Relaxed surfaces of GeHf2N4 (Fd-3m)

Miller indices refer to the conventional cell with roughly a = 8.7 Å. A slab's termination, or an adsorbate's site, needn't be the most stable one. Unless it was free, the lattice is the bulk crystal's, which may come from another functional.

A (100) slab (12 Ge, 24 Hf and 48 N atoms), relaxed in r2SCAN:
84
Lattice="8.7951 0 0 0 8.7951 0 0 0 28.1926" pbc="T T F"
N 0.104 2.304 8.523
N 6.493 8.689 8.523
N 2.215 0.047 8.644
N 4.382 2.152 8.644
N 6.644 4.413 8.648
N 8.747 6.581 8.648
Hf 4.298 0.027 8.678
Hf 2.298 2.172 8.678
N 1.996 4.198 8.732
Hf 8.768 4.499 8.676
Hf 6.623 6.494 8.676
N 4.601 6.796 8.732
Ge 7.696 1.099 8.826
Ge 5.464 3.328 9.562
Ge 1.133 7.666 9.562
N 8.686 0.106 10.639
N 6.705 2.092 10.639
Hf 2.232 4.436 10.687
Hf 4.364 6.558 10.687
N 2.217 2.207 10.805
N 0.005 4.423 10.815
N 4.398 4.4 10.819
N 2.198 6.594 10.819
N 6.591 6.571 10.815
N 4.379 8.787 10.805
Hf 0.098 2.306 10.975
Hf 6.499 8.688 10.975
Ge 3.298 1.099 11.909
Ge 7.696 5.497 11.918
Hf 4.366 4.395 12.946
Hf 2.23 6.599 12.946
Hf 0.035 0.001 13.023
N 6.592 0.007 13.015
N 0.004 2.192 13.015
N 4.449 2.205 12.991
Hf 6.561 2.198 13.023
N 2.227 4.416 13.005
N 6.602 4.361 13.044
N 4.369 6.578 13.005
N 8.789 6.633 13.044
N 2.147 8.789 12.991
Ge 1.162 3.298 14.096
Ge 5.434 7.696 14.096
N 6.602 2.235 15.148
N 8.789 8.758 15.148
N 4.369 0.019 15.187
N 2.227 2.18 15.187
Hf 4.366 2.202 15.247
N 0.004 4.404 15.177
N 4.449 4.391 15.202
Hf 6.561 4.399 15.17
Hf 0.035 6.595 15.17
N 2.147 6.603 15.202
N 6.592 6.589 15.177
Hf 2.23 8.792 15.247
Ge 7.696 1.099 16.275
Ge 3.298 5.497 16.283
Hf 0.098 4.29 17.217
Hf 6.499 6.704 17.217
N 2.198 0.002 17.373
N 6.591 0.025 17.378
N 0.005 2.174 17.378
N 4.398 2.197 17.373
N 2.217 4.389 17.388
N 4.379 6.605 17.388
Hf 4.364 0.039 17.505
Hf 2.232 2.16 17.505
N 6.705 4.504 17.553
N 8.686 6.49 17.553
Ge 5.464 3.268 18.63
Ge 1.133 7.726 18.63
Ge 7.696 5.497 19.367
N 8.747 0.015 19.545
Hf 6.623 0.102 19.516
Hf 8.768 2.097 19.516
N 6.644 2.184 19.545
N 1.996 2.399 19.461
Hf 2.298 4.424 19.514
N 4.382 4.445 19.549
N 2.215 6.549 19.549
Hf 4.298 6.57 19.514
N 4.601 8.595 19.461
N 0.104 4.292 19.67
N 6.493 6.702 19.67

A (100) slab (6 Ge, 12 Hf and 24 N atoms), relaxed in r2SCAN with the first 14 atoms held:
42
Lattice="6.2191 0 0 0 6.2191 0 0 0 27.1087" pbc="T T F"
Ge 1.555 3.11 11.898
Hf 0 0 12.997
Hf 3.11 0 12.997
N 1.555 1.533 13.012
N 4.664 1.533 12.981
N 1.555 4.686 13.012
N 4.664 4.686 12.981
Ge 4.664 3.11 14.096
N 0.022 0 15.18
N 3.088 0 15.18
Hf 1.555 1.555 15.196
N 0.022 3.11 15.211
N 3.088 3.11 15.211
Hf 1.555 4.664 15.196
Ge 4.664 0 7.649
N 4.664 1.661 8.622
N 4.664 4.558 8.622
N 1.555 1.597 8.65
Hf 0.086 3.11 8.702
Hf 3.024 3.11 8.702
N 1.555 4.622 8.65
Ge 1.555 0 9.64
N 3.151 0 10.81
N 6.178 0 10.81
Hf 4.664 1.533 10.804
N 3.11 3.11 10.774
N 6.218 3.11 10.774
Hf 4.664 4.686 10.804
Ge 4.664 0 16.29
N 4.664 1.544 17.394
N 1.555 1.593 17.377
Hf 0.011 3.11 17.42
Hf 3.098 3.11 17.42
N 1.555 4.626 17.377
N 4.664 4.675 17.394
Ge 1.555 0 18.524
N 3.137 0 19.512
N 6.192 0 19.512
Hf 4.664 1.467 19.503
N 3.397 3.11 19.498
N 5.932 3.11 19.498
Hf 4.664 4.752 19.503

A (311) slab (8 Ge, 16 Hf and 32 N atoms), relaxed in r2SCAN with the first 22 atoms held:
56
Lattice="6.2191 0 0 -3.1095 10.3131 0 0 0 25.5979" pbc="T T F"
Hf 1.555 2.344 10.819
Hf 0 7.5 10.819
Hf 3.11 7.5 10.819
Ge 4.664 0.469 11.151
N 0.022 3.744 11.496
N 3.088 3.744 11.496
N -1.555 8.894 11.459
N 1.555 8.88 11.487
Hf 1.555 5.157 12.145
N 1.555 1.433 12.804
N 4.664 1.42 12.832
N 0.022 6.569 12.794
N 3.088 6.569 12.794
Ge -1.555 9.844 13.14
Hf 0 2.813 13.471
Hf 3.11 2.813 13.471
Hf 1.555 7.969 13.471
Ge -1.555 6.094 13.803
N 1.555 4.206 14.111
N 4.664 4.193 14.139
N 0.022 9.369 14.148
N 3.088 9.369 14.148
Ge 1.555 9.091 7.379
N 4.664 0.618 7.506
N 1.555 0.706 7.733
Hf -0.062 1.86 8.243
Hf 3.171 1.86 8.243
Hf -1.555 6.906 8.246
Ge 1.555 5.128 8.637
N 4.664 3.347 8.801
N -0.174 8.216 8.757
N 3.284 8.216 8.757
N 1.555 3.295 8.856
Hf -1.555 9.809 9.351
N -0.005 0.922 10.118
N 3.115 0.922 10.118
N -1.555 6.074 10.081
N 1.555 6.116 10.27
Ge 4.664 4.157 10.453
Hf 4.664 0.499 14.814
N -0.042 1.94 15.513
N 3.152 1.94 15.513
N -1.555 7.039 15.517
N 1.555 7.082 15.535
Ge 1.555 5.182 15.804
Ge 1.555 1.225 16.086
Hf 4.664 3.393 16.056
Hf -0.004 8.577 16.081
Hf 3.114 8.577 16.081
N 1.555 9.729 16.566
N -1.555 9.879 16.703
N -0.063 4.772 16.765
N 3.172 4.772 16.765
Hf -1.555 6.003 17.24
N -2.137 7.756 18.733
N -0.973 7.756 18.733

A (111) slab (12 Ge, 24 Hf and 48 N atoms), relaxed in r2SCAN:
84
Lattice="6.2191 0 0 0 10.7717 0 0 0 30.2335" pbc="T T F"
Hf 4.664 2.66 7.592
N 4.664 0.99 8.622
N 3.178 3.504 8.576
N 6.151 3.504 8.576
Ge 1.555 4.396 8.712
Ge 4.664 9.864 8.668
N 1.555 6.131 8.81
N 3.132 9.022 8.757
N 6.197 9.022 8.757
N 4.664 6.223 9.044
N 1.555 0.959 9.099
Hf 0.005 7.194 9.844
Hf 3.105 7.194 9.844
Hf 1.555 9.868 9.863
Hf 0.03 1.757 10.154
Hf 3.08 1.757 10.154
Hf 4.664 4.534 10.172
N 1.555 2.8 11.212
N 1.555 8.081 11.23
N 3.142 0.014 11.301
N 6.186 0.014 11.301
N 4.664 2.691 11.34
N 3.126 5.375 11.307
N 6.203 5.375 11.307
N 4.664 8.103 11.284
Ge 1.555 4.539 11.992
Ge 4.664 9.865 11.995
Hf 4.664 6.432 12.498
Hf 1.555 0.762 12.628
Ge 1.555 8.074 13.131
Ge 4.664 2.678 13.24
N 0.048 1.767 13.838
N 3.062 1.767 13.838
N 3.128 7.173 13.837
N 6.201 7.173 13.837
N 1.555 9.88 13.835
N 1.555 4.489 13.884
N 4.664 4.494 13.888
N 4.664 9.874 13.914
Hf 1.555 2.693 15.117
Hf 3.13 5.386 15.055
Hf 6.199 5.386 15.055
Hf 4.664 8.079 15.117
Hf 3.13 0 15.179
Hf 6.199 0 15.179
N 1.555 0.897 16.35
N 4.664 0.892 16.346
N 4.664 6.284 16.319
N 0.048 3.619 16.396
N 3.062 3.619 16.396
N 1.555 6.278 16.399
N 3.128 8.985 16.397
N 6.201 8.985 16.397
Ge 4.664 2.708 16.994
Ge 1.555 8.084 17.102
Hf 1.555 4.624 17.606
Hf 4.664 9.726 17.736
Ge 1.555 0.847 18.242
Ge 4.664 6.293 18.239
N 3.126 0.011 18.927
N 6.203 0.011 18.927
N 4.664 2.695 18.893
N 3.142 5.371 18.933
N 6.186 5.371 18.933
N 4.664 8.055 18.95
N 1.555 2.586 19.021
N 1.555 8.077 19.004
Hf 4.664 0.852 20.062
Hf 0.03 3.629 20.079
Hf 3.08 3.629 20.079
Hf 1.555 6.289 20.37
Hf 0.005 8.963 20.39
Hf 3.105 8.963 20.39
N 1.555 4.427 21.135
N 4.664 9.935 21.19
N 1.555 10.026 21.424
Ge 1.555 0.99 21.521
N 3.132 7.135 21.477
N 6.197 7.135 21.477
N 4.664 4.396 21.612
Ge 4.664 6.293 21.565
N 3.178 1.881 21.658
N 6.151 1.881 21.658
Hf 4.664 2.726 22.641

A (210) slab (12 Ge, 24 Hf and 48 N atoms), relaxed in r2SCAN with the first 34 atoms held:
84
Lattice="8.7951 0 0 -4.3975 9.8332 0 0 0 26.8275" pbc="T T F"
Hf 0 0.983 11.44
N 2.183 1.004 11.433
N 6.612 0.963 11.447
Hf -2.199 5.9 11.44
N -0.015 5.893 11.419
N 4.413 5.907 11.461
Ge -1.099 9.342 11.932
N 0.015 2.943 12.403
Hf 2.199 2.95 12.424
N 4.382 2.957 12.444
N -2.214 7.846 12.43
N 2.214 7.887 12.417
Hf 4.398 7.867 12.424
Ge 1.099 6.392 12.915
N 4.413 0.007 13.428
Hf 6.596 0 13.407
N 2.214 4.896 13.414
Hf 4.398 4.917 13.407
N 6.581 4.937 13.4
N 4.382 9.826 13.386
Ge -1.099 3.442 13.898
N 6.581 1.946 14.397
N 2.214 1.987 14.383
Hf 4.398 1.967 14.39
Hf -2.199 6.883 14.39
N -0.015 6.89 14.411
N 4.413 6.876 14.369
Ge 1.099 0.492 14.882
N 0.015 3.94 15.394
Hf 2.199 3.933 15.373
N 4.382 3.926 15.353
N -2.183 8.829 15.38
Hf 0 8.85 15.373
N 2.183 8.871 15.367
N 3.04 1.809 7.422
N 6.488 2.988 7.474
Hf 4.441 3.152 7.649
Ge 7.305 1.641 8.333
N 6.439 0.079 8.427
N 4.345 4.924 8.546
Hf 4.321 0.245 8.555
Hf 6.572 4.868 8.571
N -0.215 5.027 8.688
N -2.143 9.634 8.711
Hf 2.097 1.883 9.227
N -0.032 1.961 9.411
N 4.431 2.041 9.528
N -2.181 6.806 9.467
Ge -3.01 8.388 9.519
Hf 0.135 6.791 9.59
N 2.178 6.861 9.597
Ge 3.259 5.394 9.958
Hf 2.228 8.802 10.269
N 2.154 3.843 10.402
Hf 0.034 3.932 10.41
N 6.593 3.944 10.435
N 0.042 8.902 10.358
N 4.355 8.863 10.52
Ge 5.497 2.458 11.021
Ge 3.356 7.419 15.857
N 4.478 0.952 16.264
Hf 6.611 1.019 16.288
N 0.026 1.025 16.416
Hf -0.025 5.88 16.42
N 2.283 5.931 16.395
N -2.167 5.974 16.399
Ge 5.443 4.495 16.839
N -0.124 7.876 17.297
N 4.368 7.949 17.344
Hf -2.307 7.993 17.281
N 6.541 2.96 17.471
N 2.298 3.095 17.469
Hf 0.047 3.034 17.564
Ge 3.346 1.391 17.902
N 0.432 4.943 18.227
Hf 2.416 5.018 18.215
Hf 0.036 0.057 18.254
N 6.496 0.053 18.346
N -2.304 9.831 18.264
Ge 1.281 8.181 18.507
N -0.406 1.887 19.237
Hf 6.408 1.905 19.185
N 4.211 4.275 19.392
N 4.792 3.357 19.778

A (310) slab (16 Ge, 32 Hf and 64 N atoms), relaxed in r2SCAN with the first 42 atoms held:
112
Lattice="8.7951 0 0 0 13.9062 0 0 0 26.125" pbc="T T F"
N 2.214 0.02 10.986
Hf 4.398 0 10.996
N 6.612 6.934 11.006
Hf 0 6.953 10.996
N 2.183 6.973 10.986
N 6.581 13.887 11.006
N 0.015 2.096 11.711
Hf 2.199 2.086 11.691
N 4.382 2.076 11.672
Ge 3.298 5.562 11.691
N 0.015 9.029 11.672
Hf 2.199 9.039 11.691
N 4.382 9.049 11.711
Ge 1.099 12.516 11.691
Hf 0 4.172 12.387
N 2.183 4.152 12.397
N 6.612 4.191 12.377
N 2.214 11.105 12.397
Hf 4.398 11.125 12.387
N 6.581 11.145 12.377
Ge 5.497 2.781 13.082
N 8.78 6.248 13.062
N 4.413 6.268 13.102
Hf 6.596 6.258 13.082
Ge 7.696 9.734 13.082
N 4.413 13.201 13.062
Hf 6.596 13.211 13.082
N 8.78 13.221 13.102
Hf 0 1.391 13.777
N 2.183 1.41 13.768
N 6.612 1.371 13.787
Hf 4.398 8.344 13.777
N 6.581 8.324 13.787
N 2.214 8.363 13.768
Ge 3.298 0 14.473
N 0.015 3.467 14.453
Hf 2.199 3.477 14.473
N 4.382 3.486 14.492
Ge 1.099 6.953 14.473
N 0.015 10.439 14.492
Hf 2.199 10.43 14.473
N 4.382 10.42 14.453
Ge 4.998 13.049 7.412
N 4.368 11.153 7.506
N 4.856 3.52 7.594
N 8.376 10.496 7.639
Hf 6.755 3.426 7.674
Ge 7.597 7.098 7.743
Hf 6.312 10.332 7.696
N 6.783 5.39 8.154
N 2.34 5.56 8.217
Hf 8.734 12.477 8.243
Hf 4.436 5.521 8.289
N 6.57 12.342 8.265
N 2.007 12.547 8.331
N 8.719 0.694 8.837
N 4.467 7.531 8.9
N 0.165 7.601 8.928
Ge 3.199 11.23 8.909
Hf 2.058 0.553 8.986
N 4.17 0.688 8.986
Hf 2.353 7.594 8.995
Ge 1.454 4.388 9.266
Hf 4.417 2.635 9.49
Hf 0.015 9.721 9.469
N 2.219 9.664 9.508
N 2.239 2.783 9.555
N 6.66 2.771 9.565
N 6.536 9.653 9.579
N 4.427 4.864 10.234
N 8.787 11.799 10.245
Ge 7.743 1.325 10.282
N 0.018 4.876 10.313
Ge 5.448 8.302 10.329
Hf 6.584 11.837 10.344
Hf 6.579 4.834 10.389
N 4.411 11.835 10.369
N 2.199 5.541 15.217
Hf 4.457 5.485 15.233
N 6.581 5.724 15.162
N 2.2 12.482 15.208
Hf 8.742 12.541 15.239
N 6.631 12.615 15.193
N 4.335 0.701 15.827
Ge 7.704 4.29 15.772
N 8.791 0.697 15.895
N 4.354 7.632 15.86
N 8.74 7.652 15.898
Hf 6.513 7.825 15.914
Ge 5.507 11.193 15.874
Hf 6.631 0.894 16.05
N 6.612 2.961 16.203
N 6.596 9.793 16.437
Hf 8.65 9.833 16.439
N 2.137 9.706 16.632
N 2.208 2.795 16.655
Hf 4.639 2.803 16.672
Ge 2.938 8.105 16.907
Ge 1.399 1.208 16.95
N 4.195 4.744 17.124
N 0.213 11.69 17.088
Hf 2.191 4.871 17.206
N 8.77 4.94 17.174
Hf 2.23 11.837 17.191
N 4.421 11.864 17.202
Hf 8.79 6.778 17.762
Hf 4.297 13.798 17.764
N 5.708 1.237 17.889
N 2.034 6.938 17.948
N 2.239 13.899 17.952
N 6.57 7.381 18.167
N 7.003 7.032 19.192
